Relaxed structures: P63mc AlN(10-10) on I-42d CuBS2(103)

6 cells of AlN(10-10) on 2 of CuBS2(103), with [1-210] along [3-1-1]; the film is strained by −1.6% and −4.8% in the plane and +2.2% along its normal. The learned potential PET-MAD placed the film on the substrate, for up to three pairs of terminations. DFT then relaxed up to 6 Å on each side of the interface, with the rest of the substrate held and the rest of the film rigid, and the same atoms of each slab alone.

The interface (84 Al, 28 B, 28 Cu, 84 N and 56 S atoms), relaxed in r2SCAN+rVV10:
280
Lattice="2.4872 8.7166 0 -9.9487 0 0 0 0 50.4" pbc="T T F"
S -8.731 3.011 6.716
S -3.757 3.011 6.716
S -8.998 0.048 7.519
S -4.024 0.048 7.519
B -4.559 1.846 7.727
B 0.415 1.846 7.727
Cu -7.577 3.895 8.442
Cu -2.603 3.895 8.442
S -6.23 5.816 8.428
S -1.256 5.816 8.428
B -7.226 7.382 8.546
B -2.251 7.382 8.546
S -5.928 2.274 8.96
S -0.954 2.274 8.96
Cu -7.52 0.672 9.203
Cu -2.546 0.672 9.203
S -3.83 7.501 9.438
S 1.145 7.501 9.438
B -4.988 5.953 9.911
B -0.013 5.953 9.911
S -3.972 4.37 10.21
S 1.003 4.37 10.21
B -5.004 2.75 10.573
B -0.03 2.75 10.573
S -8.719 1.325 11.006
S -3.744 1.325 11.006
Cu -7.455 8.133 11.137
Cu -2.481 8.133 11.137
S -5.955 6.484 11.518
S -0.981 6.484 11.518
Cu -7.478 4.859 11.838
Cu -2.504 4.859 11.838
S -6.228 2.995 12.038
S -1.254 2.995 12.038
B -7.462 1.566 12.474
B -2.487 1.566 12.474
S -3.994 8.635 12.796
S 0.981 8.635 12.796
B -4.974 6.988 13.117
B 0 6.988 13.117
S -3.731 5.566 13.574
S 1.244 5.566 13.574
Cu -4.974 3.695 13.76
Cu 0 3.695 13.76
S -8.442 2.048 14.081
S -3.468 2.048 14.081
Cu -4.974 0.401 14.403
Cu 0 0.401 14.403
S -6.218 7.245 14.588
S -1.244 7.245 14.588
B -7.462 5.824 15.046
B -2.487 5.824 15.046
S -6.481 4.177 15.367
S -1.506 4.177 15.367
B -7.462 2.53 15.688
B -2.487 2.53 15.688
S -6.218 1.108 16.146
S -1.244 1.108 16.146
Cu -4.974 7.953 16.331
Cu 0 7.953 16.331
S -3.468 6.306 16.653
S 1.506 6.306 16.653
Cu -4.974 4.659 16.974
Cu 0 4.659 16.974
S -8.705 2.787 17.16
S -3.731 2.787 17.16
B -4.974 1.365 17.617
B 0 1.365 17.617
S -6.481 8.435 17.939
S -1.507 8.435 17.939
B -7.462 6.788 18.26
B -2.487 6.788 18.26
S -6.218 5.366 18.717
S -1.244 5.366 18.717
Cu -7.462 3.494 18.903
Cu -2.487 3.494 18.903
S -5.966 1.86 19.221
S -0.999 1.86 19.229
Cu -7.444 0.196 19.517
Cu -2.461 0.187 19.514
S -3.716 7.04 19.731
S 1.256 7.035 19.741
B -4.962 5.607 20.149
B -0.001 5.611 20.18
S -3.973 3.98 20.519
S 0.978 3.971 20.54
B -4.991 2.342 20.837
B -0.057 2.348 20.87
S -8.756 0.894 21.215
S -3.764 0.888 21.204
Cu -7.525 7.749 21.548
Cu -2.467 7.707 21.512
S -5.883 6.099 21.769
S -0.838 6.155 21.855
Cu -7.459 4.449 22.169
Cu -2.52 4.517 22.224
S -6.237 2.58 22.329
S -1.303 2.628 22.38
B -7.559 1.194 22.656
B -2.618 1.206 22.692
B -4.521 6.45 23.018
B 0.598 6.676 22.986
S -4.018 8.219 23.064
S 1.025 8.435 23.179
S -8.313 5.561 23.941
S -3.742 5.135 23.999
S -3.708 1.525 24.243
S -8.43 1.813 24.252
Cu -5.265 3.215 24.404
Cu -0.52 1.176 24.696
Cu 0.366 3.807 24.655
Cu -5.508 0.353 24.84
N -5.925 3.055 26.292
N -0.583 4.446 26.253
Al -2.312 5.051 26.321
N -6.653 0.14 26.385
Al -8.386 0.707 26.391
N -1.318 1.559 26.397
Al -3.034 2.094 26.4
Al -7.646 3.559 26.437
N -5.152 5.967 26.386
N 0.29 7.398 26.362
Al -6.841 6.472 26.454
Al -1.381 7.981 26.511
N -3.236 3.748 27.218
Al -5.01 4.367 27.212
Al 0.338 5.786 27.184
N -2.399 6.638 27.247
Al -4.18 7.226 27.23
N -6.922 8.132 27.238
Al -5.787 1.477 27.293
N -8.6 2.293 27.329
Al -0.428 2.88 27.265
N -7.842 5.182 27.273
Al 1.234 8.661 27.251
N -4.026 0.89 27.363
N -0.114 5.92 29.044
N -1.737 0.115 29.082
Al -3.499 0.7 29.133
N -6.317 1.594 29.088
Al -8.085 2.152 29.121
N -0.944 3.034 29.064
Al -2.715 3.609 29.06
N -5.495 4.474 29.053
Al -7.272 5.047 29.082
Al -1.88 6.499 29.079
N -4.651 7.397 29.067
Al -6.423 7.964 29.078
N -9.014 0.845 30.03
Al -0.837 1.429 30.014
N -3.62 2.315 30.033
Al -5.394 2.89 30.02
N -8.197 3.76 30.035
Al -0.025 4.335 30.009
N -2.808 5.205 30.017
Al -4.584 5.789 30.002
N -7.353 6.656 30.012
Al 0.812 7.222 30.002
N -1.964 8.106 30.026
Al -3.737 8.694 30.012
N -6.734 0.123 31.811
Al -8.509 0.7 31.823
N -1.345 1.576 31.811
Al -3.12 2.152 31.823
N -5.905 3.028 31.811
Al -7.68 3.605 31.823
N -0.516 4.481 31.811
Al -2.291 5.058 31.823
N -5.076 5.934 31.811
Al -6.851 6.511 31.823
N 0.313 7.387 31.811
Al -1.462 7.963 31.823
N -4.039 0.85 32.77
Al -5.814 1.425 32.758
N -8.599 2.303 32.77
Al -0.426 2.878 32.758
N -3.21 3.756 32.77
Al -4.985 4.33 32.758
N -7.77 5.208 32.77
Al 0.404 5.783 32.758
N -2.381 6.661 32.77
Al -4.156 7.236 32.758
N -6.941 8.114 32.77
Al 1.233 8.689 32.758
N -1.76 0.123 34.556
Al -3.534 0.7 34.568
N -6.319 1.576 34.556
Al -8.094 2.152 34.568
N -0.931 3.028 34.556
Al -2.705 3.605 34.568
N -5.49 4.481 34.556
Al -7.265 5.058 34.568
N -0.102 5.934 34.556
Al -1.876 6.511 34.568
N -4.661 7.387 34.556
Al -6.436 7.963 34.568
N -9.013 0.85 35.514
Al -0.84 1.425 35.503
N -3.625 2.303 35.514
Al -5.4 2.878 35.503
N -8.184 3.756 35.514
Al -0.011 4.33 35.503
N -2.796 5.208 35.514
Al -4.571 5.783 35.503
N -7.355 6.661 35.514
Al 0.818 7.236 35.503
N -1.966 8.114 35.514
Al -3.742 8.689 35.503
N -6.734 0.123 37.3
Al -8.509 0.7 37.312
N -1.345 1.576 37.3
Al -3.12 2.152 37.312
N -5.905 3.028 37.3
Al -7.68 3.605 37.312
N -0.516 4.481 37.3
Al -2.291 5.058 37.312
N -5.076 5.934 37.3
Al -6.851 6.511 37.312
N 0.313 7.387 37.3
Al -1.462 7.963 37.312
Al -5.814 1.425 38.247
Al -0.426 2.878 38.247
Al -4.985 4.33 38.247
Al 0.404 5.783 38.247
Al -4.156 7.236 38.247
Al 1.233 8.689 38.247
N -4.039 0.85 38.258
N -8.599 2.303 38.258
N -3.21 3.756 38.258
N -7.77 5.208 38.258
N -2.381 6.661 38.258
N -6.941 8.114 38.258
N -1.766 0.124 40.04
N -6.326 1.576 40.04
N -0.937 3.029 40.04
N -5.497 4.482 40.04
N -0.108 5.935 40.04
N -4.668 7.387 40.04
Al -3.543 0.702 40.062
Al -8.103 2.155 40.062
Al -2.714 3.607 40.062
Al -7.274 5.06 40.062
Al -1.885 6.513 40.062
Al -6.445 7.966 40.062
N -9.013 0.849 41.005
Al -0.829 1.421 40.951
N -3.624 2.302 41.005
Al -5.389 2.874 40.951
N -8.184 3.755 41.005
Al 0 4.327 40.951
N -2.795 5.207 41.005
Al -4.56 5.779 40.951
N -7.355 6.66 41.005
Al 0.829 7.232 40.951
N -1.966 8.113 41.005
Al -3.731 8.685 40.951
N -6.76 0.124 42.777
N -1.371 1.576 42.777
N -5.931 3.029 42.777
N -0.542 4.482 42.777
N -5.102 5.935 42.777
N 0.287 7.387 42.777
Al -8.528 0.705 42.873
Al -3.14 2.158 42.873
Al -7.699 3.611 42.873
Al -2.311 5.064 42.873
Al -6.87 6.516 42.873
Al -1.482 7.969 42.873
Al -5.707 1.39 43.512
Al -0.318 2.842 43.512
Al -4.878 4.295 43.512
Al 0.511 5.748 43.512
Al -4.048 7.201 43.512
Al 1.34 8.653 43.512
N -4.049 0.849 43.735
N -8.609 2.302 43.735
N -3.22 3.755 43.735
N -7.78 5.207 43.735
N -2.391 6.66 43.735
N -6.95 8.113 43.735

The strained slab of P63mc AlN(10-10) alone (84 Al and 84 N atoms), relaxed in r2SCAN+rVV10:
168
Lattice="2.4872 8.7166 0 -9.9487 0 0 0 0 30.72" pbc="T T F"
N -6.766 0.131 6.648
N -1.377 1.584 6.648
N -5.937 3.037 6.648
N -0.548 4.49 6.648
N -5.108 5.942 6.648
N 0.281 7.395 6.648
Al -8.423 0.668 6.878
Al -3.034 2.121 6.878
Al -7.594 3.573 6.878
Al -2.205 5.026 6.878
Al -6.765 6.479 6.878
Al -1.376 7.932 6.878
Al -5.857 1.44 7.511
Al -0.468 2.892 7.511
Al -5.028 4.345 7.511
Al 0.361 5.798 7.511
Al -4.199 7.251 7.511
Al 1.19 8.703 7.511
N -4.091 0.857 7.617
N -8.651 2.309 7.617
N -3.262 3.762 7.617
N -7.822 5.215 7.617
N -2.433 6.667 7.617
N -6.993 8.12 7.618
N -1.784 0.13 9.382
Al -3.549 0.701 9.439
N -6.343 1.582 9.382
Al -8.109 2.154 9.439
N -0.955 3.035 9.382
Al -2.72 3.607 9.439
N -5.514 4.488 9.382
Al -7.28 5.059 9.439
N -0.125 5.941 9.382
Al -1.891 6.512 9.439
N -4.685 7.393 9.382
Al -6.451 7.965 9.439
Al -0.872 1.435 10.325
Al -5.432 2.887 10.325
Al -0.043 4.34 10.325
Al -4.603 5.793 10.325
Al 0.786 7.246 10.325
Al -3.774 8.698 10.325
N -9.044 0.856 10.355
N -3.655 2.309 10.355
N -8.215 3.762 10.355
N -2.826 5.214 10.355
N -7.386 6.667 10.355
N -1.997 8.12 10.355
N -6.758 0.129 12.136
Al -8.532 0.705 12.148
N -1.369 1.581 12.136
Al -3.144 2.158 12.148
N -5.929 3.034 12.136
Al -7.703 3.611 12.148
N -0.54 4.487 12.136
Al -2.315 5.064 12.148
N -5.1 5.94 12.136
Al -6.874 6.516 12.148
N 0.289 7.393 12.136
Al -1.486 7.969 12.148
N -4.063 0.856 13.095
Al -5.838 1.431 13.083
N -8.623 2.309 13.095
Al -0.449 2.884 13.083
N -3.234 3.762 13.095
Al -5.009 4.336 13.083
N -7.794 5.214 13.095
Al 0.38 5.789 13.083
N -2.405 6.667 13.095
Al -4.18 7.242 13.083
N -6.965 8.12 13.095
Al 1.209 8.695 13.083
N -1.783 0.129 14.881
Al -3.558 0.705 14.892
N -6.343 1.581 14.881
Al -8.118 2.158 14.892
N -0.954 3.034 14.881
Al -2.729 3.611 14.892
N -5.514 4.487 14.881
Al -7.289 5.064 14.892
N -0.125 5.94 14.881
Al -1.9 6.516 14.892
N -4.685 7.393 14.881
Al -6.46 7.969 14.892
N -9.037 0.856 15.839
Al -0.864 1.431 15.828
N -3.648 2.309 15.839
Al -5.424 2.884 15.828
N -8.208 3.762 15.839
Al -0.035 4.336 15.828
N -2.819 5.214 15.839
Al -4.595 5.789 15.828
N -7.379 6.667 15.839
Al 0.794 7.242 15.828
N -1.99 8.12 15.839
Al -3.765 8.695 15.828
N -6.758 0.129 17.625
Al -8.532 0.705 17.637
N -1.369 1.581 17.625
Al -3.144 2.158 17.637
N -5.929 3.034 17.625
Al -7.703 3.611 17.637
N -0.54 4.487 17.625
Al -2.315 5.064 17.637
N -5.1 5.94 17.625
Al -6.874 6.516 17.637
N 0.289 7.393 17.625
Al -1.486 7.969 17.637
N -4.063 0.856 18.583
Al -5.838 1.431 18.572
N -8.623 2.309 18.583
Al -0.449 2.884 18.572
N -3.234 3.762 18.583
Al -5.009 4.336 18.572
N -7.794 5.214 18.583
Al 0.38 5.789 18.572
N -2.405 6.667 18.583
Al -4.18 7.242 18.572
N -6.965 8.12 18.583
Al 1.209 8.695 18.572
N -1.79 0.129 20.365
Al -3.567 0.708 20.387
N -6.35 1.582 20.365
Al -8.127 2.16 20.387
N -0.961 3.035 20.365
Al -2.738 3.613 20.387
N -5.521 4.488 20.365
Al -7.297 5.066 20.387
N -0.132 5.94 20.365
Al -1.909 6.519 20.387
N -4.692 7.393 20.365
Al -6.468 7.972 20.387
N -9.037 0.855 21.33
Al -0.853 1.427 21.276
N -3.648 2.308 21.33
Al -5.413 2.88 21.276
N -8.208 3.76 21.33
Al -0.024 4.332 21.276
N -2.819 5.213 21.33
Al -4.584 5.785 21.276
N -7.379 6.666 21.33
Al 0.805 7.238 21.276
N -1.99 8.119 21.33
Al -3.755 8.691 21.276
N -6.784 0.129 23.102
N -1.395 1.582 23.102
N -5.955 3.035 23.102
N -0.566 4.488 23.102
N -5.126 5.94 23.102
N 0.263 7.393 23.102
Al -8.552 0.711 23.198
Al -3.163 2.164 23.198
Al -7.723 3.617 23.198
Al -2.334 5.069 23.198
Al -6.894 6.522 23.198
Al -1.505 7.975 23.198
Al -5.73 1.395 23.837
Al -0.342 2.848 23.837
Al -4.901 4.301 23.837
Al 0.488 5.754 23.837
Al -4.072 7.207 23.837
Al 1.317 8.659 23.837
N -4.073 0.855 24.06
N -8.632 2.308 24.06
N -3.244 3.76 24.06
N -7.803 5.213 24.06
N -2.414 6.666 24.06
N -6.974 8.119 24.06

The interface (84 Al, 28 B, 28 Cu, 84 N and 56 S atoms), relaxed in r2SCAN+rVV10:
280
Lattice="2.4872 8.7166 0 -9.9487 0 0 0 0 50.4" pbc="T T F"
S -5.711 2.292 7.041
S -0.737 2.292 7.041
Cu -7.339 3.634 7.284
Cu -2.365 3.634 7.284
S -3.823 7.346 7.424
S 1.152 7.346 7.424
Cu -7.063 0.681 7.799
Cu -2.089 0.681 7.799
S -3.988 4.412 8.42
S 0.986 4.412 8.42
B -4.598 6.157 8.481
B 0.377 6.157 8.481
B -5.016 2.713 8.747
B -0.042 2.713 8.747
S -8.717 1.282 9.208
S -3.742 1.282 9.208
Cu -7.582 8.104 9.24
Cu -2.608 8.104 9.24
S -5.935 6.516 9.748
S -0.96 6.516 9.748
Cu -7.449 4.856 10.04
Cu -2.474 4.856 10.04
S -6.211 2.974 10.267
S -1.236 2.974 10.267
B -7.478 1.548 10.692
B -2.504 1.548 10.692
S -3.981 8.628 11.013
S 0.994 8.628 11.013
B -4.977 7.001 11.373
B -0.003 7.001 11.373
S -3.726 5.566 11.804
S 1.248 5.566 11.804
Cu -4.972 3.692 12
Cu 0.002 3.692 12
S -8.442 2.048 12.313
S -3.468 2.048 12.313
Cu -4.974 0.401 12.635
Cu 0 0.401 12.635
S -6.218 7.245 12.82
S -1.244 7.245 12.82
B -7.462 5.824 13.278
B -2.487 5.824 13.278
S -6.481 4.177 13.599
S -1.506 4.177 13.599
B -7.462 2.53 13.92
B -2.487 2.53 13.92
S -6.218 1.108 14.378
S -1.244 1.108 14.378
Cu -4.974 7.953 14.563
Cu 0 7.953 14.563
S -3.468 6.306 14.885
S 1.506 6.306 14.885
Cu -4.974 4.659 15.206
Cu 0 4.659 15.206
S -8.705 2.787 15.392
S -3.731 2.787 15.392
B -4.974 1.365 15.849
B 0 1.365 15.849
S -6.481 8.435 16.171
S -1.507 8.435 16.171
B -7.462 6.788 16.492
B -2.487 6.788 16.492
S -6.218 5.366 16.949
S -1.244 5.366 16.949
Cu -7.462 3.494 17.135
Cu -2.487 3.494 17.135
S -5.955 1.847 17.456
S -0.981 1.847 17.456
Cu -7.462 0.2 17.778
Cu -2.487 0.2 17.778
S -3.731 7.045 17.963
S 1.244 7.045 17.963
B -4.974 5.623 18.421
B 0 5.623 18.421
S -3.994 3.976 18.742
S 0.981 3.976 18.742
B -4.983 2.326 19.075
B -0.017 2.325 19.072
S -8.695 0.938 19.531
S -3.736 0.915 19.523
Cu -7.381 7.751 19.645
Cu -2.463 7.758 19.685
S -5.926 6.094 20.043
S -0.967 6.106 20.027
Cu -7.458 4.457 20.32
Cu -2.497 4.471 20.368
S -1.295 2.582 20.516
S -6.223 2.598 20.556
B -2.513 1.131 21.036
B -7.507 1.215 21.057
S 1.007 8.244 21.189
S -4.003 8.251 21.258
B -4.919 6.629 21.627
B 0.056 6.648 21.596
S 1.296 5.204 22.076
Cu -0.031 3.398 22.179
S -3.68 5.117 22.15
Cu -4.925 3.279 22.269
S -8.586 1.76 22.622
S -3.603 1.57 22.657
Cu -2.448 8.509 22.81
Cu -7.346 8.661 22.79
B -2.045 5.162 23.076
S -1.116 6.745 23.139
B -7.175 5.362 23.166
S -6.075 6.847 23.166
S -6.408 3.835 23.819
S -1.429 3.649 23.859
S -1.586 0.05 24.255
S -6.406 0.807 24.324
B -7.66 2.335 24.372
B -3.046 1.086 24.471
N -8.347 2.719 25.665
N -3.649 1.355 25.767
Al -0.186 3.409 25.884
N -7.564 5.732 25.958
N -2.167 7.222 26.029
Al -5.447 1.823 26.081
N -3.021 4.27 26.071
Al -4.695 4.782 26.121
Al 0.721 6.346 26.145
Al -3.877 7.832 26.114
N -6.558 8.591 26.126
Al -0.783 0.406 26.246
Al -7.453 4.11 26.786
Al -8.183 1.18 26.947
N -1.016 2.118 26.923
Al -2.784 2.697 26.882
N -5.695 3.461 26.902
N -0.265 4.98 26.867
Al -2.076 5.598 26.851
N -4.818 6.425 26.91
Al -6.583 6.981 26.894
Al -1.181 8.419 26.929
N -6.4 0.676 27.133
N 0.583 7.907 27.083
N -7.921 4.223 28.646
N -8.729 1.37 28.738
N -3.347 2.761 28.686
Al -5.127 3.348 28.729
Al 0.25 4.821 28.708
N -2.505 5.705 28.725
Al -4.281 6.273 28.734
Al -0.54 1.944 28.754
N -7.059 7.129 28.752
Al 1.131 7.713 28.829
N -1.659 8.621 28.753
Al -5.908 0.465 28.859
N -1.452 0.633 29.702
Al -3.227 1.192 29.686
N -6.037 2.091 29.726
Al -7.81 2.657 29.675
N -0.659 3.535 29.688
Al -2.44 4.1 29.658
N -5.204 4.953 29.669
Al -6.99 5.522 29.656
N 0.183 6.401 29.702
Al -1.588 6.995 29.675
N -4.379 7.863 29.709
Al -6.15 8.455 29.669
Al -0.966 0.462 31.49
N -3.751 1.338 31.478
Al -5.525 1.915 31.49
N -8.311 2.791 31.478
Al -0.137 3.367 31.49
N -2.922 4.243 31.478
Al -4.696 4.82 31.49
N -7.481 5.696 31.478
Al 0.693 6.273 31.49
N -2.093 7.149 31.478
Al -3.867 7.726 31.49
N -6.652 8.602 31.478
N -6.445 0.612 32.437
Al -8.22 1.187 32.425
N -1.056 2.065 32.437
Al -2.831 2.64 32.425
N -5.616 3.518 32.437
Al -7.391 4.093 32.425
N -0.227 4.971 32.437
Al -2.002 5.545 32.425
N -4.787 6.423 32.437
Al -6.562 6.998 32.425
N 0.602 7.876 32.437
Al -1.173 8.451 32.425
Al -5.94 0.462 34.234
N -8.725 1.338 34.222
Al -0.551 1.915 34.234
N -3.336 2.791 34.222
Al -5.111 3.367 34.234
N -7.896 4.243 34.222
Al 0.278 4.82 34.234
N -2.507 5.696 34.222
Al -4.282 6.273 34.234
N -7.067 7.149 34.222
Al 1.107 7.726 34.234
N -1.678 8.602 34.222
N -1.47 0.612 35.181
Al -3.246 1.187 35.169
N -6.03 2.065 35.181
Al -7.805 2.64 35.169
N -0.641 3.518 35.181
Al -2.417 4.093 35.169
N -5.201 4.971 35.181
Al -6.976 5.545 35.169
N 0.188 6.423 35.181
Al -1.588 6.998 35.169
N -4.372 7.876 35.181
Al -6.147 8.451 35.169
Al -0.966 0.462 36.978
N -3.751 1.338 36.967
Al -5.525 1.915 36.978
N -8.311 2.791 36.967
Al -0.137 3.367 36.978
N -2.922 4.243 36.967
Al -4.696 4.82 36.978
N -7.481 5.696 36.967
Al 0.693 6.273 36.978
N -2.093 7.149 36.967
Al -3.867 7.726 36.978
N -6.652 8.602 36.967
N -6.445 0.612 37.925
Al -8.22 1.187 37.913
N -1.056 2.065 37.925
Al -2.831 2.64 37.913
N -5.616 3.518 37.925
Al -7.391 4.093 37.913
N -0.227 4.971 37.925
Al -2.002 5.545 37.913
N -4.787 6.423 37.925
Al -6.562 6.998 37.913
N 0.602 7.876 37.925
Al -1.173 8.451 37.913
Al -5.948 0.464 39.729
N -8.732 1.339 39.707
Al -0.56 1.917 39.729
N -3.343 2.791 39.707
Al -5.119 3.37 39.729
N -7.902 4.244 39.707
Al 0.269 4.822 39.729
N -2.514 5.697 39.707
Al -4.29 6.275 39.729
N -7.074 7.15 39.707
Al 1.099 7.728 39.729
N -1.685 8.602 39.707
Al -3.235 1.183 40.617
Al -7.794 2.636 40.617
Al -2.406 4.089 40.617
Al -6.965 5.542 40.617
Al -1.577 6.994 40.617
Al -6.136 8.447 40.617
N -1.47 0.611 40.672
N -6.03 2.064 40.672
N -0.641 3.517 40.672
N -5.2 4.97 40.672
N 0.188 6.422 40.672
N -4.372 7.875 40.672
N -3.777 1.339 42.444
N -8.336 2.791 42.444
N -2.948 4.244 42.444
N -7.508 5.697 42.444
N -2.119 7.15 42.444
N -6.678 8.602 42.444
Al -0.985 0.467 42.54
Al -5.545 1.92 42.54
Al -0.156 3.373 42.54
Al -4.716 4.826 42.54
Al 0.673 6.279 42.54
Al -3.887 7.731 42.54
Al -8.112 1.152 43.179
Al -2.723 2.605 43.179
Al -7.283 4.058 43.179
Al -1.894 5.51 43.179
Al -6.454 6.963 43.179
Al -1.065 8.416 43.179
N -6.454 0.611 43.402
N -1.065 2.064 43.402
N -5.625 3.517 43.402
N -0.236 4.97 43.402
N -4.796 6.422 43.402
N 0.593 7.875 43.402
